Relaxed structures from a DFT study of an N vacancy near the interface of Si3N4 on the polar faces of Al0.25Ga0.75N

They can include metastable forms and reference structures, such as a clean host or a free molecule. Learned potentials proposed many of the starting structures, and made any amorphous part.

A periodic cell (Al40Ga110H42N291Si100, net moment 1 μB), relaxed in HSE06:
583
Lattice="11.0371 11.4701 0 -11.9201 11.4701 0 -0.3003 -0.2072 23.7841" pbc="T T T"
H -4.189 10.315 0.022
H 7.257 10.338 0.028
N -1.279 1.225 0.491
N 0.039 6.639 0.533
N -1.716 12.666 0.481
N -0.413 18.091 0.521
N -2.313 4.427 0.692
N -2.748 15.881 0.674
N 0.752 3.536 0.838
N 2.127 8.902 0.849
N -0.914 9.681 0.831
N -7.172 11.087 0.778
N 4.312 11.078 0.781
N -4.925 13.454 0.806
N 6.555 13.455 0.809
N -8.085 14.196 0.832
N 3.397 14.182 0.843
N -5.826 16.502 0.759
N 5.632 16.498 0.764
N 1.677 20.374 0.84
N -1.359 21.16 0.822
N -3.18 7.377 0.921
N -6.239 8.047 0.917
N 5.246 8.045 0.917
N 0.31 14.984 0.858
N -3.615 18.848 0.909
N 3.102 5.812 0.965
N -4.008 10.424 1.008
N 7.469 10.427 1.01
N -10.285 11.896 0.958
N 1.199 11.881 0.977
N 2.656 17.278 0.989
Ga -3.169 13.972 1.234
Ga -1.342 7.859 1.332
Al -2.226 10.969 1.317
Al 9.251 10.977 1.312
Ga 8.304 13.981 1.255
Ga -1.774 19.326 1.312
Al 0.407 1.692 1.361
Ga -0.529 4.882 1.396
Ga -3.66 5.58 1.444
Al 4.768 6.271 1.45
Ga 1.788 7.054 1.373
Al 0.84 10.185 1.429
Ga -5.379 11.749 1.423
Ga 6.098 11.75 1.437
Ga -8.558 12.374 1.432
Ga 2.926 12.36 1.444
Al -0.034 13.146 1.362
Ga -6.229 14.669 1.392
Ga 5.247 14.664 1.402
Ga -0.966 16.349 1.385
Ga -4.081 17.049 1.434
Ga 1.329 18.519 1.354
Al 0.394 21.666 1.416
Ga 2.579 4.101 1.457
Ga -4.496 8.637 1.545
Ga 6.992 8.634 1.54
Ga -7.586 9.334 1.489
Ga 3.903 9.33 1.5
Ga 2.132 15.562 1.459
Al 4.317 17.744 1.46
N -2.252 10.933 3.236
N 9.226 10.942 3.233
N -3.128 13.985 3.25
N 0.357 1.762 3.276
N -2.688 2.52 3.262
N -0.516 4.85 3.311
N -1.379 7.839 3.294
N 0.861 10.07 3.336
N -0.084 13.221 3.279
N -0.958 16.316 3.306
N -1.82 19.314 3.284
N 0.417 21.55 3.326
N 2.573 4.057 3.405
N -3.658 5.549 3.368
N -6.651 6.332 3.379
N 4.827 6.331 3.373
N 1.732 7.113 3.372
N -7.585 9.323 3.417
N 3.898 9.322 3.425
N -5.395 11.674 3.371
N 6.086 11.678 3.382
N -8.429 12.428 3.381
N 3.056 12.422 3.39
N -6.26 14.794 3.354
N 5.221 14.793 3.361
N 2.134 15.521 3.409
N -4.095 17.019 3.362
N 1.285 18.586 3.365
N -4.533 8.614 3.453
N 6.95 8.616 3.45
Al 3.041 5.83 3.914
Ga -0.933 9.644 3.93
Ga -10.236 11.919 3.911
Ga 1.246 11.913 3.912
Ga -1.823 12.709 3.934
Ga 9.656 12.714 3.942
Ga -4.923 13.484 3.915
Ga 6.557 13.486 3.933
Ga -2.717 15.756 3.94
Al 2.596 17.302 3.903
Ga -1.376 21.118 3.921
Ga 0.801 3.525 3.965
Ga -2.278 4.291 3.951
Ga -0.034 6.609 3.992
Ga -3.151 7.342 3.976
Al -6.266 8.081 4.011
Al 5.218 8.079 4.011
Al 2.141 8.851 4
Ga -4.027 10.434 3.966
Ga 7.456 10.436 3.969
Ga -7.138 11.144 4.028
Ga 4.347 11.141 4.041
Ga -8.019 14.227 3.982
Ga 3.462 14.224 3.988
Ga 0.359 14.99 3.956
Al -5.831 16.527 3.968
Al 5.644 16.527 3.977
Ga -0.478 18.079 3.981
Ga -3.588 18.813 3.969
Al 1.693 20.324 3.989
N 2.997 5.841 5.845
N 2.556 17.313 5.839
N -1.383 1.224 5.897
N 0.772 3.543 5.921
N -2.228 4.3 5.902
N -0.031 6.556 5.943
N -3.145 7.358 5.913
N -6.289 8.129 5.892
N 5.193 8.128 5.891
N 2.168 8.848 5.902
N -9.319 8.852 5.893
N -0.942 9.645 5.882
N -4.058 10.45 5.919
N 7.423 10.453 5.923
N -10.23 11.929 5.888
N 1.256 11.924 5.889
N -1.823 12.688 5.888
N -4.936 13.422 5.89
N 6.547 13.426 5.907
N -8.031 14.217 5.925
N 3.456 14.215 5.93
N 0.333 15.009 5.914
N -2.67 15.764 5.896
N -5.817 16.51 5.856
N 5.665 16.51 5.862
N -0.475 18.027 5.936
N -3.587 18.828 5.91
N -1.388 21.121 5.877
N -7.115 11.127 5.981
N 4.372 11.125 5.994
Ga -2.716 2.498 6.513
Ga 2.567 4.051 6.516
Al -0.497 4.8 6.522
Ga -3.607 5.556 6.496
Ga -6.708 6.318 6.507
Ga 4.77 6.321 6.506
Al 1.722 7.09 6.49
Ga -1.367 7.868 6.531
Ga -4.506 8.64 6.499
Ga 6.974 8.644 6.5
Al -7.589 9.362 6.516
Al 3.897 9.36 6.527
Ga -10.652 10.144 6.541
Ga 0.833 10.14 6.544
Ga -2.269 10.908 6.535
Ga 9.209 10.914 6.545
Al -5.377 11.677 6.52
Al 6.109 11.68 6.536
Ga -0.055 13.2 6.541
Ga -3.162 13.957 6.491
Ga -6.257 14.721 6.515
Ga 5.227 14.726 6.532
Ga 2.13 15.52 6.505
Al -0.936 16.268 6.506
Ga -4.049 17.024 6.484
Al 1.28 18.562 6.478
Ga -1.808 19.343 6.521
Ga 0.383 1.735 6.555
Ga -8.472 12.431 6.556
Ga 3.013 12.43 6.561
N -0.488 4.788 8.419
N -3.653 5.551 8.432
N 1.725 7.091 8.382
N -4.537 8.62 8.445
N 6.943 8.623 8.446
N -7.563 9.324 8.408
N 3.927 9.322 8.421
N -5.389 11.675 8.426
N 6.099 11.68 8.445
N -3.168 13.948 8.435
N -0.925 16.253 8.406
N -4.098 17.013 8.426
N 1.285 18.563 8.372
N 0.413 1.696 8.528
N -2.72 2.5 8.456
N 2.607 4.005 8.479
N -6.654 6.312 8.469
N 4.82 6.317 8.467
N -1.375 7.902 8.473
N -10.641 10.186 8.518
N 0.849 10.181 8.519
N -2.268 10.899 8.488
N 9.206 10.909 8.502
N -8.505 12.463 8.521
N 2.983 12.465 8.525
N -0.024 13.157 8.514
N -6.298 14.739 8.473
N 5.191 14.751 8.491
N 2.176 15.473 8.466
N -1.817 19.378 8.465
Ga -2.281 4.309 9.027
Al -5.373 5.031 9.046
Ga -0.039 6.598 9.025
Ga -3.168 7.355 9.013
Al -6.261 8.086 9.021
Al 5.228 8.084 9.037
Ga -2.721 15.754 8.979
Al -5.834 16.491 9.017
Ga -0.481 18.073 9.001
Ga -3.609 18.828 8.993
Ga -1.394 1.232 9.11
Ga 0.839 3.512 9.127
Ga 3.019 5.811 9.089
Ga -9.33 8.856 9.102
Ga 2.158 8.851 9.111
Ga -4.056 10.4 9.073
Ga 7.425 10.398 9.099
Ga -7.175 11.127 9.054
Ga 4.312 11.128 9.065
Ga -1.83 12.688 9.086
Ga -4.95 13.456 9.069
Ga 6.542 13.468 9.09
Al -8.033 14.219 9.091
Al 3.459 14.224 9.096
Ga 0.414 14.97 9.096
Ga 2.58 17.279 9.075
Ga -0.916 9.681 9.181
Al -10.21 11.917 9.166
Al 1.278 11.914 9.16
Ga -1.366 21.158 9.192
N -5.353 5.002 10.941
N -3.141 7.38 10.922
N -6.276 8.086 10.911
N 5.229 8.076 10.935
N -2.721 15.73 10.905
N -5.827 16.449 10.904
N -0.463 18.103 10.932
N -3.581 18.831 10.903
N -2.284 4.316 10.95
N 2.964 5.839 11.039
N -0.017 6.64 10.95
N -4.052 10.403 11.04
N -7.221 11.041 10.996
N 4.267 11.041 11.007
N -1.849 12.737 11.036
N -4.896 13.434 11.045
N -8.033 14.223 10.993
N 3.462 14.232 10.997
N 2.522 17.305 11.022
N -1.416 1.29 11.055
N 0.814 3.494 11.125
N -9.312 8.807 11.075
N 2.188 8.802 11.082
N 7.427 10.39 11.074
N -10.244 11.911 11.092
N 1.246 11.912 11.085
N 6.599 13.452 11.06
N 0.392 14.946 11.09
N -0.914 9.741 11.202
N -1.376 21.21 11.222
Ga -0.941 16.305 11.426
Ga -4.076 17.042 11.448
Ga -0.512 4.865 11.528
Ga -6.699 6.273 11.548
Al -3.144 14.002 11.53
Al 0.348 1.706 11.649
Al -2.692 2.583 11.577
Ga -3.621 5.619 11.579
Ga 4.781 6.263 11.563
Ga -1.384 7.891 11.601
Ga -4.504 8.589 11.56
Ga 7.003 8.568 11.601
Al -7.563 9.262 11.597
Al 3.938 9.26 11.61
Ga -5.464 11.622 11.582
Ga 6.023 11.641 11.591
Al -0.085 13.168 11.625
Ga -6.268 14.684 11.605
Ga 5.227 14.701 11.623
Al 1.232 18.538 11.65
Ga -1.837 19.354 11.595
Al 1.669 7.071 11.68
Ga -2.343 10.997 11.726
Ga -8.455 12.427 11.696
Ga 3.034 12.433 11.701
Ga 2.595 4.053 11.776
Ga 9.126 11.027 11.767
Ga 2.165 15.523 11.771
Ga -10.553 10.11 11.881
Ga 0.949 10.11 11.865
H 0.237 1.511 13.227
H -0.215 13.014 13.211
H -8.207 12.58 13.283
H 3.249 12.601 13.283
N -3.881 17.077 13.334
N -2.526 2.965 13.378
N -6.481 6.122 13.444
N -5.837 11.474 13.417
N 5.645 11.532 13.42
N -2.97 14.33 13.361
N -1.113 16.583 13.358
N -0.685 5.216 13.453
N -3.409 5.781 13.493
N 5.013 6.086 13.463
N -1.502 7.826 13.496
N 7.028 8.173 13.508
N -4.518 8.293 13.453
N 0.957 18.609 13.522
N -1.958 19.183 13.492
N 1.387 7.172 13.551
N -7.452 8.701 13.555
N 4.077 8.682 13.568
N 2.937 4.276 13.654
N -6.366 14.588 13.715
N 5.116 14.635 13.722
N 2.491 15.769 13.655
Si -2.739 15.953 13.749
N -9.976 9.813 13.845
N 1.574 9.846 13.82
N -2.909 11.422 13.819
N 8.573 11.495 13.821
H -0.444 15.926 13.783
H -0.025 4.549 13.883
Si -2.327 4.583 13.928
H -7.248 9.634 13.946
H -5.393 14.841 13.906
H 6.085 14.89 13.94
Si -3.099 7.422 14.008
Si -6.013 7.631 14.043
H 4.285 9.612 13.966
Si -0.629 18.227 14.04
Si -3.533 18.654 13.988
Si -0.223 6.857 14.114
Si 5.494 7.585 14.075
Si -7.384 16.104 14.21
Si 4.096 16.146 14.207
H 0.439 2.655 14.318
Si 2.385 8.357 14.322
H 0.013 14.123 14.322
Si 1.913 19.82 14.324
H -2.17 10.92 14.367
H 9.29 10.995 14.391
Si -6.332 12.803 14.442
Si -4.55 11.159 14.487
Si 6.94 11.256 14.49
Si 5.154 12.858 14.453
Si -3.072 13.112 14.536
Si 8.4 13.23 14.574
N 0.542 3.406 15.009
N 0.109 14.879 15.012
Si 2.16 3.915 15.124
Si 0.889 10.628 15.108
N -4.66 12.851 15.127
N 6.813 12.911 15.137
Si 1.741 15.399 15.135
Si -10.63 10.588 15.16
N -10.433 12.27 15.39
N 1.069 12.303 15.374
N -0.818 10.69 15.529
N -2.705 15.984 15.54
N -2.28 4.334 15.594
N -1.286 22.108 15.644
N -3.034 7.868 15.716
N -8.573 14.212 15.701
N 2.929 14.232 15.699
N -0.869 17.971 15.74
N -1.385 1.858 15.772
N -5.823 7.67 15.754
N 5.723 7.666 15.782
N -4.925 10.177 15.799
N 6.532 10.246 15.768
N -7.279 11.942 15.766
N 4.208 11.976 15.762
N -1.857 13.362 15.771
N -0.392 6.813 15.864
H -3.563 15.564 15.9
N -7.217 16.296 15.939
N 4.253 16.331 15.935
Si -0.869 3.478 16.033
N -8.709 8.057 16.013
N 2.819 8.061 16.008
Si -1.278 14.956 16.032
Si -2.567 17.826 16.001
Si -0.552 12.312 16.145
Si -8.926 12.65 16.141
Si 2.581 12.67 16.128
Si -0.125 0.819 16.177
H -2.459 5.119 16.204
N 1.948 5.271 16.247
Si -4.47 8.59 16.303
Si 7.052 8.692 16.271
N 1.514 16.71 16.293
Si -1.681 7.607 16.745
Si -7.144 7.945 16.747
N 1.269 10.032 16.74
Si 4.387 7.957 16.763
N -10.19 10.055 16.788
Si -6.243 10.863 16.794
Si 5.251 10.918 16.798
Si -7.408 14.809 16.835
Si 4.118 14.834 16.817
H -5.541 13.492 16.908
Si 0.492 5.778 17.002
H 6.036 13.577 16.951
Si 0.04 17.166 17.029
Si 3.444 5.408 17.05
Si -0.378 10.228 17.149
Si 3.008 16.866 17.082
Si -0.782 21.721 17.27
Si 2.505 9.183 17.442
N -7.272 9.576 17.407
N 4.231 9.606 17.37
N -0.411 4.25 17.464
Si -9.012 9.155 17.511
N -0.904 15.705 17.471
N -6.241 13.834 17.568
N 5.277 13.876 17.563
H -4.668 6.09 17.703
N -2.722 18.064 17.673
N -1.193 8.944 17.783
N -9.32 12.842 17.792
N 2.161 12.812 17.772
H -5.189 17.471 17.756
N -0.138 0.401 17.91
N -2.075 6.464 17.945
N 4.061 6.714 17.947
N -0.599 11.816 17.855
N -4.412 8.784 18.014
N 7.079 8.85 17.996
N -5.096 11.598 18.029
N 3.604 18.193 17.956
N 3.494 4.019 18.053
N 6.357 11.639 18.054
N 3.097 15.468 18.062
H -9.831 12.094 18.232
H 1.57 12.098 18.166
N -1.433 20.562 18.182
N 0.074 18.273 18.343
N 0.608 6.784 18.428
H -3.105 13.663 18.434
Si -1.509 18.909 18.544
Si -4.006 17.48 18.643
Si -3.549 6.048 18.66
Si -4.116 10.38 18.735
Si 7.355 10.439 18.763
Si -9.244 14.218 18.799
Si 2.324 14.165 18.793
Si -1.425 3.957 18.897
N -1.845 2.297 18.978
Si -6.022 12.763 19.011
Si 5.375 12.822 19.04
N -2.264 13.722 18.999
H 8.181 13.727 19.015
Si -1.803 15.433 19.013
N -3.117 4.502 19.23
Si -0.902 6.556 19.227
N -9.488 8.857 19.248
N 2.124 8.86 19.183
N -3.546 15.937 19.18
Si -1.125 0.793 19.302
Si -1.565 12.2 19.287
N -2.505 10.703 19.351
Si -1.373 9.33 19.487
N 8.934 10.831 19.461
Si -5 8.153 19.579
Si 6.528 8.158 19.55
Si 4.288 6.294 19.668
Si 3.775 17.792 19.686
N 1.307 3.056 19.825
Si 1.611 7.283 19.78
N 4.564 11.344 19.844
N -6.946 11.421 19.818
N 3.601 13.653 19.833
Si 1.008 18.703 19.799
Si -1.819 20.996 19.808
N -0.533 5.025 19.928
N 1.058 14.457 19.898
N -8.103 13.779 19.981
N -0.88 16.346 20.007
N -6.493 16.39 20.025
N 2.57 5.881 20.121
N -3.994 6.9 20.113
N 4.92 7.936 20.109
N -6.608 7.963 20.128
N 4.958 16.411 20.052
N 2.067 17.353 20.072
N -4.406 18.351 20.073
N -2.068 19.344 20.102
N -1.588 7.808 20.17
N -4.841 9.778 20.177
N 6.667 9.762 20.19
N -5.517 13.974 20.208
N 6.026 14.006 20.238
Si -4.374 4.129 20.315
Si -4.8 15.543 20.277
N -0.015 9.911 20.424
Si 1.736 10.062 20.433
N -9.794 11.8 20.36
N 1.73 11.786 20.368
Si 1.131 4.683 20.467
Si -9.787 10.067 20.531
Si 0.688 16.084 20.482
Si 4.491 14.841 20.611
Si -7.017 14.851 20.61
Si 4.805 9.723 20.673
Si -6.7 9.767 20.668
Si -8.159 12.215 20.656
Si 3.368 12.156 20.666
Si 1.133 1.631 20.911
H -0.367 10.729 20.936
Si 0.722 13.059 20.924
N -0.483 21.409 20.854
N -0.494 1.009 21.022
N -0.912 12.424 20.995
Si -2.79 7.407 21.325
H 0.15 8.24 21.34
Si -3.184 18.826 21.278
H -0.732 22.266 21.344
N 0.696 7.381 21.392
N 0.231 18.836 21.433
N 3.149 9.87 21.546
H -0.273 19.721 21.466
N -8.331 9.912 21.555
Si -4.212 10.12 21.772
Si 7.292 10.085 21.786
N -3.535 11.768 22.017
N -4.567 15.793 22.022
N -4.15 4.385 22.056
N 7.939 11.747 22.079
N 0.773 4.848 22.18
N -1.938 6.057 22.216
N 8.258 8.741 22.154
N -3.275 8.772 22.186
N 4.037 15.099 22.25
N 0.409 16.286 22.238
N -2.376 17.487 22.196
N 5.55 10.122 22.282
N -5.938 10.18 22.263
H -4.34 12.327 22.317
N -7.857 12.429 22.333
N 3.644 12.407 22.337
N -7.405 15.127 22.266
Si -1.673 1.287 22.401
N 1.672 2.325 22.399
N -1.385 3.07 22.404
H -6.094 6.148 22.411
H 5.482 6.149 22.391
Si -2.094 12.737 22.38
N 1.224 13.723 22.441
N -1.803 14.501 22.413
Si -0.608 17.667 22.44
Si -0.171 6.256 22.488
H 7.144 12.262 22.472
Si -2.534 4.438 22.704
Si -2.954 15.874 22.677
Si 4.067 10.816 22.817
Si -7.419 10.853 22.816
Si -6.145 16.227 22.785
Si 5.283 16.234 22.791
Si 0.364 3.372 22.898
Si -8.496 13.903 22.895
Si 2.972 13.865 22.912
Si -0.057 14.817 22.914
H 1.898 8.689 23.613
H -1.262 9.458 23.593
H 1.441 20.153 23.604
H -1.7 20.931 23.583
H -3.533 7.33 23.696
H -6.51 7.885 23.681
H 4.974 7.895 23.682
H -3.961 18.798 23.682
